Relaxed surfaces of ZnBe3Te4 (I-42m)

Miller indices refer to the conventional cell with roughly a = 5.8 Å, c = 11.6 Å. A slab's termination, or an adsorbate's site, needn't be the most stable one. Unless it was free, the lattice is the bulk crystal's, which may come from another functional.

A (110) slab (9 Be, 12 Te and 3 Zn atoms), relaxed in r2SCAN with the first 8 atoms held:
24
Lattice="7.0613 0 0 -2.337 6.6634 0 0 0 24.5743" pbc="T T F"
Be 0 0 11.214
Te -0.1 2.447 11.214
Zn 2.362 3.332 11.214
Te 2.382 5.948 11.214
Te -1.116 5.798 13.152
Be 3.531 0 13.256
Be -1.169 3.332 13.256
Te 3.583 2.466 13.36
Te -0.067 2.701 7.01
Te 2.154 5.832 7.01
Zn 6.735 0.232 7.6
Be 2.038 3.561 7.638
Te 3.594 2.459 9.049
Be -1.148 3.32 9.128
Be 1.212 6.648 9.128
Te -1.093 5.781 9.293
Te 0.037 2.589 15.274
Te 2.294 5.772 15.274
Be 2.381 3.318 15.36
Zn -2.28 6.623 15.39
Be 3.208 0.201 16.847
Be 5.596 3.57 16.847
Te 3.499 2.526 17.408
Te -1.133 5.81 17.622

A (102) slab (15 Be, 20 Te and 5 Zn atoms), relaxed in r2SCAN:
40
Lattice="5.7758 0 0 0 16.3147 0 0 0 22.6012" pbc="T T F"
Te 1.619 8.173 6.964
Te 1.315 4.217 7.07
Te 1.39 16.147 7.076
Te 1.437 12.183 7.193
Zn 2.554 2.045 7.646
Be 2.58 6.131 7.714
Be 2.598 10.19 7.737
Be 2.581 14.196 7.757
Be 0.109 4.063 9.208
Zn 0.16 8.147 9.162
Be 0.084 12.207 9.247
Te 4.497 14.254 9.172
Be 0.115 16.284 9.172
Te 4.521 2.009 9.306
Te 4.379 6.022 9.28
Te 4.365 10.257 9.308
Te 1.602 4.067 11.209
Te 1.443 0.07 11.263
Be 2.987 2.019 11.25
Be 2.992 6.091 11.301
Te 1.443 12.112 11.338
Zn 2.963 14.248 11.301
Te 1.602 8.115 11.393
Be 2.987 10.163 11.351
Te 4.365 1.924 13.293
Te 4.379 6.16 13.321
Te 4.521 10.173 13.295
Zn 0.16 4.035 13.439
Be 0.109 8.119 13.393
Be 0.115 12.212 13.429
Te 4.497 14.242 13.429
Be 0.084 16.29 13.354
Be 2.581 14.3 14.844
Be 2.598 1.991 14.864
Be 2.58 6.05 14.887
Zn 2.554 10.137 14.955
Te 1.437 -0.001 15.408
Te 1.315 7.964 15.531
Te 1.39 12.35 15.525
Te 1.619 4.009 15.638
